Relaxed surfaces of NiMgO2 (P4/mmm)

Miller indices refer to the conventional cell with roughly a = 2.9 Å, c = 4.2 Å. A slab's termination, or an adsorbate's site, needn't be the most stable one. Unless it was free, the lattice is the bulk crystal's, which may come from another functional.

A (110) slab (10 Mg, 10 Ni and 20 O atoms), relaxed in r2SCAN:
40
Lattice="5.9043 0 0 0.0116 5.9043 0 0 0 22.6782" pbc="T T F"
Ni 0.003 0.003 7.201
Mg 2.953 0 7.183
O 1.48 1.477 7.153
O 4.431 1.476 7.157
Mg 0.006 2.953 7.183
Ni 2.961 2.956 7.201
O 1.485 4.428 7.157
O 4.438 4.43 7.153
Ni 1.477 1.474 9.237
Mg 4.429 1.474 9.248
Mg 1.483 4.427 9.248
Ni 4.435 4.426 9.237
O 2.955 2.949 9.254
O 5.909 2.951 9.258
O 2.962 5.903 9.258
O 5.913 5.901 9.254
O 1.476 1.473 11.339
O 4.429 1.473 11.339
Ni 2.955 2.95 11.339
Mg 5.908 2.95 11.339
O 1.482 4.426 11.339
O 4.434 4.426 11.339
Mg 2.961 5.902 11.339
Ni 5.913 5.902 11.339
Ni 1.476 1.473 13.441
Mg 4.428 1.472 13.43
O 2.956 2.95 13.424
O 5.906 2.948 13.42
Mg 1.481 4.425 13.43
Ni 4.434 4.425 13.441
O 2.96 5.901 13.42
O 5.914 5.902 13.424
O 1.472 1.469 15.526
O 4.426 1.471 15.522
Ni 2.949 2.943 15.477
Mg 5.904 2.946 15.496
O 1.479 4.423 15.522
O 4.43 4.422 15.526
Mg 2.958 5.899 15.496
Ni 5.907 5.896 15.477

A (001) slab (6 Mg, 6 Ni and 12 O atoms), relaxed in r2SCAN with the first 8 atoms held:
24
Lattice="2.9564 0 0 0 5.9075 0 0 0 24.7472" pbc="T T F"
Ni 0 0 11.331
O 1.478 1.477 11.331
Ni 0 2.954 11.331
O 1.478 4.431 11.331
O 0 0 13.416
Mg 1.478 1.477 13.416
O 0 2.954 13.416
Mg 1.478 4.431 13.416
Ni 0 0 7.186
O 1.478 1.477 7.173
Ni 0 2.954 7.186
O 1.478 4.431 7.173
Mg 1.478 1.477 9.238
Mg 1.478 4.431 9.238
O 0 0 9.256
O 0 2.954 9.256
Ni 0 0 15.511
O 1.478 1.477 15.493
Ni 0 2.954 15.511
O 1.478 4.431 15.493
Mg 1.478 1.477 17.539
Mg 1.478 4.431 17.539
O 0 0 17.618
O 0 2.954 17.618
